Relaxed surfaces of InAsS3 (Pnma)

Miller indices refer to the conventional cell with roughly a = 9.4 Å, b = 3.7 Å, c = 13.1 Å. A slab's termination, or an adsorbate's site, needn't be the most stable one. Unless it was free, the lattice is the bulk crystal's, which may come from another functional.

A (001) slab (4 As, 4 In and 12 S atoms), relaxed in r2SCAN+rVV10:
20
Lattice="3.6799 0 0 0 9.4986 0 0 0 26.2411" pbc="T T F"
S 2.76 6.375 7.133
S 0.92 0.113 8.127
As 0.92 5.172 8.142
In 2.76 8.172 9.114
S 2.76 3.268 9.631
S 0.92 6.339 10.054
In 0.92 1.371 10.344
S 2.76 9.451 11.347
As 2.76 4.271 11.671
S 0.92 2.96 12.501
S 0.92 7.71 13.74
As 2.76 9.02 14.57
S 2.76 4.702 14.894
In 0.92 6.12 15.897
S 0.92 1.59 16.187
S 2.76 8.017 16.61
In 2.76 3.423 17.127
As 0.92 0.423 18.099
S 0.92 4.862 18.114
S 2.76 1.626 19.108

A (103) slab (12 As, 12 In and 36 S atoms), relaxed in r2SCAN+rVV10 with the first 32 atoms held:
60
Lattice="3.6799 0 0 0 31.4133 0 0 0 29.6629" pbc="T T F"
In 0.92 1.033 11.917
S 2.76 3.051 11.97
S 2.76 11.869 11.969
S 0.92 15.046 12.284
S 2.76 30.732 12.275
S 2.76 18.544 12.43
S 0.92 21.485 13.236
S 0.92 9.298 13.391
S 2.76 24.983 13.381
S 0.92 5.565 13.695
In 2.76 7.583 13.748
S 0.92 28.161 13.696
As 2.76 3.15 14.249
S 0.92 1.611 14.498
As 0.92 19.681 14.632
In 2.76 22.829 14.742
In 0.92 25.817 14.921
As 2.76 28.965 15.031
S 2.76 15.621 15.165
As 0.92 14.082 15.414
In 0.92 9.65 15.915
S 2.76 11.667 15.968
S 2.76 20.485 15.967
S 2.76 7.935 16.272
S 0.92 23.663 16.282
S 2.76 27.161 16.427
S 0.92 30.102 17.233
S 2.76 2.186 17.379
S 0.92 17.914 17.388
S 0.92 5.364 17.694
S 0.92 14.182 17.693
In 2.76 16.199 17.746
S 2.76 29.659 7.079
As 0.92 28.213 7.616
S 0.92 12.922 9.248
S 2.76 16.408 9.334
S 0.92 0.8 9.368
S 0.92 19.682 9.741
In 2.76 30.503 9.732
S 0.92 28.502 9.782
As 0.92 11.178 10.603
In 2.76 14.276 10.703
In 0.92 17.226 10.868
S 2.76 6.919 11.112
As 2.76 20.389 11.136
As 0.92 5.391 11.448
As 2.76 11.842 18.215
As 0.92 28.257 18.527
S 0.92 10.314 18.551
In 2.76 0.006 18.795
In 0.92 2.957 18.96
As 2.76 6.054 19.06
In 0.92 18.143 19.931
S 2.76 20.144 19.881
S 2.76 28.964 19.922
S 0.92 0.824 20.329
S 2.76 16.433 20.295
S 2.76 4.311 20.415
As 2.76 20.433 22.047
S 0.92 18.987 22.584
